Relaxed point defects in Cd2Te4ZnMgBr4Li4 (Pmc21)

Each is one defect in a periodic cell, named by the atoms that it adds and removes. Nearby atoms may have rearranged, and its site needn't be the most stable one. Unless it was free, the lattice is the bulk crystal's, which may come from another functional.

Se in place of one Br atom (Br31Cd16Li32Mg8SeTe32Zn8, charge +1), relaxed in r2SCAN:
128
Lattice="-8.8526 0 7.2266 8.8526 0 7.2266 0 29.7121 0" pbc="T T T"
Mg 0 23.134 0.086
Li 0 16.125 0.409
Te -2.223 27.053 2.605
Te 2.221 27.051 2.604
Te 0 1.443 2.731
Te -2.334 5.116 2.753
Te 2.335 5.117 2.754
Te 0.001 22.867 2.802
Br -2.201 19.315 2.996
Br 2.201 19.316 2.996
Br 0 15.921 3.064
Br -2.176 12.401 3.171
Br 2.177 12.401 3.171
Mg 0 6.252 3.436
Cd -2.215 24.385 3.543
Cd 2.216 24.385 3.542
Zn -2.243 2.579 3.561
Zn 2.243 2.579 3.562
Cd 0 28.437 3.571
Li -4.415 20.371 3.889
Li 0 20.378 3.889
Li 4.415 20.371 3.889
Li -2.189 17 3.999
Li 2.19 17.001 3.999
Li -4.365 13.631 4.06
Li 0 13.571 4.061
Li 4.366 13.631 4.061
Se 0.001 8.598 4.351
Li -2.244 10.089 4.414
Li 2.245 10.089 4.413
Te -6.636 2.656 6.148
Te 6.634 2.655 6.149
Te -2.193 2.663 6.183
Te 2.193 2.659 6.183
Te -4.489 6.926 6.364
Te 4.494 6.925 6.365
Te -6.637 24.497 6.374
Te -2.212 24.495 6.375
Te 2.212 24.496 6.374
Te 6.638 24.497 6.374
Te -4.424 28.237 6.378
Te 4.423 28.239 6.38
Te 0.001 28.251 6.374
Te -0.004 7.023 6.473
Br -6.587 10.46 6.532
Br 6.588 10.46 6.532
Br 0 20.581 6.549
Br -4.425 20.588 6.551
Br 4.425 20.588 6.551
Br 0.001 13.722 6.716
Br -4.445 13.752 6.716
Br 4.446 13.752 6.716
Br -6.648 17.144 6.654
Br -2.214 17.135 6.664
Br 2.215 17.136 6.664
Br 6.648 17.144 6.654
Cd -2.372 5.311 7.028
Cd 2.373 5.31 7.027
Br -2.281 10.438 6.958
Br 2.282 10.438 6.958
Cd -6.6 5.254 7.144
Cd 6.602 5.253 7.143
Cd -4.429 1.222 7.159
Cd 0 1.213 7.199
Cd 4.429 1.222 7.159
Zn -6.639 27.006 7.215
Zn -2.208 27.006 7.208
Zn 2.209 27.006 7.209
Zn 6.638 27.006 7.216
Mg -4.426 23.134 7.314
Mg 0 23.127 7.312
Mg 4.426 23.134 7.313
Li -4.502 9.369 7.603
Li 4.503 9.369 7.603
Li -4.442 16.142 7.628
Li 0.001 16.125 7.624
Li 4.443 16.142 7.628
Li -6.642 19.528 7.622
Li -2.215 19.523 7.625
Li 2.215 19.523 7.624
Li 6.643 19.528 7.622
Li 0.001 9.558 7.741
Li -6.64 12.757 7.702
Li 6.641 12.757 7.702
Li -2.238 12.858 7.714
Li 2.239 12.858 7.714
Te -2.198 27.038 9.825
Te 2.199 27.038 9.826
Te -2.158 5.267 9.883
Te 2.157 5.267 9.885
Te -4.392 1.421 9.968
Te 4.394 1.42 9.966
Te 0.001 1.464 9.984
Te 0 22.837 10.027
Te -4.428 22.862 10.026
Te 4.428 22.862 10.027
Br -4.483 9.14 10.202
Br 4.484 9.141 10.201
Br -2.229 19.316 10.223
Br 2.229 19.317 10.223
Br 0 9.18 10.349
Br -2.226 12.669 10.339
Br 2.227 12.669 10.339
Br -4.469 15.965 10.285
Br 0 16.011 10.286
Br 4.469 15.965 10.285
Zn -2.207 2.711 10.746
Zn 2.208 2.71 10.745
Cd -2.207 24.371 10.768
Cd 2.207 24.371 10.769
Cd -4.404 28.412 10.806
Cd 0.001 28.448 10.816
Cd 4.403 28.412 10.805
Mg -4.366 6.608 10.872
Mg 4.368 6.609 10.87
Mg -0.001 6.593 10.998
Li 0 20.346 11.115
Li -2.31 10.306 11.167
Li 2.311 10.306 11.166
Li -2.238 16.999 11.215
Li 2.238 16.999 11.215
Li 0 13.697 11.305
Te 0 28.246 13.614
Te 0.001 6.796 13.736
Br 0 20.589 13.776
Li 0.001 9.463 13.955
Br 0 13.717 13.968
Cd -0.001 1.235 14.373

Se in place of one Br atom (Br63Cd32Li64Mg16SeTe64Zn16, charge -1), relaxed in r2SCAN:
256
Lattice="-8.8526 0 14.4532 8.8526 0 14.4532 0 29.7121 0" pbc="T T T"
Mg 0 23.138 0.106
Li 0.001 16.063 0.403
Li -0.007 9.319 0.468
Te 0.001 1.461 2.801
Te 0.001 22.856 2.818
Se 0 9.26 2.933
Br 0.001 15.974 3.05
Zn -2.198 2.731 3.609
Zn 2.2 2.731 3.609
Mg 0.001 6.873 3.64
Cd 0.001 28.471 3.606
Li -2.056 10.172 3.937
Li 2.054 10.175 3.937
Li 0.001 13.531 3.945
Li 0.001 20.366 3.899
Li -2.209 16.964 3.989
Li 2.211 16.964 3.99
Te -2.219 2.651 6.235
Te 2.22 2.651 6.236
Te 0.002 6.82 6.423
Te -2.212 24.485 6.4
Te 2.213 24.485 6.4
Te 0.001 28.246 6.41
Br -2.239 10.396 6.631
Br 2.242 10.397 6.63
Br 0.001 13.725 6.645
Br 0.001 20.582 6.568
Br -2.214 17.138 6.664
Br 2.216 17.138 6.664
Cd 0 1.253 7.22
Cd -2.202 5.318 7.16
Cd 2.206 5.317 7.159
Zn -2.212 27.017 7.225
Zn 2.213 27.017 7.225
Mg -4.425 23.138 7.331
Mg 0 23.138 7.331
Mg 4.426 23.138 7.331
Li 0.002 9.331 7.429
Li -4.417 9.326 7.491
Li 4.42 9.326 7.49
Li -2.212 12.699 7.59
Li 2.214 12.699 7.59
Li -4.427 16.092 7.623
Li 0.001 16.069 7.604
Li 4.429 16.093 7.623
Li -2.211 19.509 7.633
Li 2.212 19.509 7.633
Te -2.214 27.05 9.851
Te 2.214 27.051 9.851
Te -4.428 1.464 10.03
Te 0.001 1.464 10.031
Te 4.43 1.464 10.029
Te -2.22 5.217 10.005
Te 2.221 5.217 10.005
Te -4.426 22.856 10.044
Te 0 22.859 10.044
Te 4.427 22.857 10.044
Br -4.429 9.114 10.166
Br 0.001 9.122 10.159
Br 4.431 9.114 10.166
Br -2.213 19.315 10.238
Br 2.214 19.315 10.238
Br -2.214 12.589 10.274
Br 2.216 12.589 10.274
Br -4.427 15.989 10.281
Br 0.001 15.988 10.272
Br 4.429 15.99 10.281
Zn -2.214 2.7 10.846
Zn 2.216 2.701 10.846
Cd -2.214 24.395 10.786
Cd 2.214 24.396 10.786
Cd -4.427 28.471 10.834
Cd 0 28.471 10.83
Cd 4.427 28.47 10.833
Zn -6.639 2.704 10.853
Zn 6.641 2.703 10.853
Mg -4.43 6.565 10.944
Mg 0.001 6.572 10.916
Mg 4.433 6.565 10.944
Li -4.426 20.37 11.129
Li 0.001 20.372 11.127
Li 4.427 20.371 11.129
Li -6.64 10.192 11.235
Li -2.211 10.189 11.222
Li 2.213 10.189 11.223
Li 6.644 10.192 11.234
Li -4.428 13.608 11.234
Li 0.001 13.611 11.226
Li 4.431 13.608 11.233
Li -6.64 16.984 11.231
Li -2.211 16.984 11.224
Li 2.213 16.984 11.224
Li 6.642 16.984 11.231
Te -6.64 2.686 13.472
Te -2.211 2.656 13.467
Te 2.212 2.657 13.467
Te 6.642 2.684 13.472
Te 0.001 6.84 13.636
Te -6.641 24.487 13.627
Te -2.215 24.487 13.627
Te 2.216 24.487 13.627
Te 6.641 24.487 13.627
Te -4.428 28.249 13.638
Te 0 28.246 13.636
Te 4.428 28.249 13.638
Te -4.432 6.84 13.655
Te 4.433 6.84 13.655
Br -6.612 10.393 13.79
Br -2.209 10.391 13.832
Br 2.212 10.39 13.833
Br 6.615 10.393 13.791
Br -4.427 20.581 13.796
Br 0.001 20.583 13.795
Br 4.429 20.581 13.796
Br -4.422 13.736 13.883
Br 0.001 13.737 13.886
Br 4.425 13.736 13.883
Br -6.639 17.135 13.892
Br -2.211 17.141 13.889
Br 2.212 17.141 13.889
Br 6.641 17.135 13.892
Cd 0.001 1.246 14.45
Cd -4.435 1.255 14.448
Cd 4.436 1.256 14.448
Cd -6.663 5.345 14.438
Cd -2.216 5.321 14.4
Cd 2.217 5.321 14.401
Cd 6.665 5.343 14.436
Zn -6.64 27.019 14.454
Zn -2.214 27.019 14.454
Zn 2.215 27.019 14.454
Zn 6.641 27.019 14.453
Mg -4.427 23.139 14.559
Mg 0 23.141 14.557
Mg 4.428 23.138 14.559
Li -4.448 9.337 14.736
Li 0.001 9.327 14.724
Li 4.45 9.336 14.737
Li -6.641 12.669 14.848
Li -2.217 12.707 14.828
Li 2.219 12.707 14.828
Li 6.643 12.671 14.849
Li 0.001 16.09 14.847
Li -4.426 16.082 14.852
Li 4.427 16.082 14.852
Li -6.641 19.506 14.864
Li -2.213 19.514 14.861
Li 2.214 19.514 14.861
Li 6.643 19.506 14.864
Te -6.64 27.048 17.079
Te 6.641 27.048 17.079
Te -2.213 27.052 17.079
Te 2.214 27.052 17.08
Te -2.224 5.229 17.236
Te 2.227 5.229 17.237
Te -4.437 1.472 17.255
Te 0.001 1.468 17.252
Te 4.439 1.471 17.256
Te 6.695 5.249 17.258
Te -6.692 5.25 17.259
Te -4.428 22.857 17.271
Te 0 22.866 17.269
Te 4.428 22.857 17.271
Br -4.375 9.129 17.385
Br 0.002 9.12 17.392
Br 4.38 9.129 17.387
Br -6.571 12.649 17.487
Br -2.195 12.59 17.496
Br 2.198 12.59 17.496
Br 6.573 12.65 17.486
Br -4.398 16.011 17.506
Br 0.001 15.999 17.505
Br 4.4 16.012 17.506
Br -6.64 19.309 17.467
Br -2.207 19.33 17.464
Br 2.208 19.33 17.464
Br 6.642 19.309 17.467
Cd -6.64 24.394 18.013
Cd -2.216 24.397 18.013
Cd 2.217 24.396 18.013
Cd 6.641 24.394 18.013
Zn -2.219 2.703 18.059
Zn 2.222 2.703 18.059
Mg -4.454 6.593 18.135
Mg 4.457 6.592 18.137
Cd -4.429 28.477 18.058
Cd 0 28.471 18.059
Cd 4.43 28.477 18.058
Mg 0.001 6.565 18.155
Li -4.43 20.368 18.353
Li 0.001 20.383 18.355
Li 4.431 20.368 18.353
Li -2.219 10.189 18.453
Li 2.223 10.189 18.454
Li -4.411 13.627 18.456
Li 0.001 13.621 18.454
Li 4.413 13.627 18.456
Li -2.204 17.004 18.455
Li 2.206 17.004 18.455
Te -2.212 2.654 20.685
Te 2.213 2.654 20.684
Te -4.421 6.837 20.86
Te 0.001 6.836 20.867
Te 4.424 6.837 20.861
Te -2.213 24.484 20.853
Te 2.214 24.484 20.853
Te -4.426 28.244 20.865
Te 0.001 28.246 20.865
Te 4.427 28.245 20.864
Br -4.426 20.581 21.022
Br 0.001 20.583 21.022
Br 4.427 20.581 21.022
Br -2.205 10.394 21.063
Br 2.208 10.394 21.063
Br -4.412 13.746 21.119
Br 0.001 13.744 21.111
Br 4.414 13.746 21.119
Br -2.207 17.148 21.121
Br 2.209 17.148 21.121
Cd -2.217 5.315 21.612
Cd 2.22 5.315 21.611
Cd -4.424 1.247 21.676
Cd 0 1.248 21.678
Cd 4.425 1.247 21.676
Zn -2.213 27.015 21.679
Zn 2.214 27.016 21.679
Mg 0 23.139 21.785
Li 0.001 9.325 21.948
Li -2.211 12.712 22.056
Li 2.214 12.712 22.056
Li 0.001 16.094 22.08
Li -2.212 19.519 22.091
Li 2.214 19.519 22.091
Te -2.212 27.05 24.304
Te 2.213 27.05 24.305
Te -2.213 5.216 24.449
Te 2.215 5.218 24.449
Te 0.001 1.465 24.483
Te 0.001 22.857 24.497
Br 0.001 9.119 24.603
Br -2.21 12.587 24.712
Br 2.213 12.587 24.712
Br 0.001 15.985 24.733
Br -2.212 19.314 24.693
Br 2.213 19.314 24.693
Cd -2.213 24.395 25.24
Cd 2.214 24.395 25.24
Cd 0 28.47 25.288
Mg 0.001 6.564 25.387
Li 0.001 20.372 25.583
Li 0.001 13.604 25.694
Te 0.001 6.874 28.085
Te 0.001 28.248 28.092
Br 0.001 20.582 28.248
Br 0.002 13.722 28.336
Cd 0.001 1.259 28.897
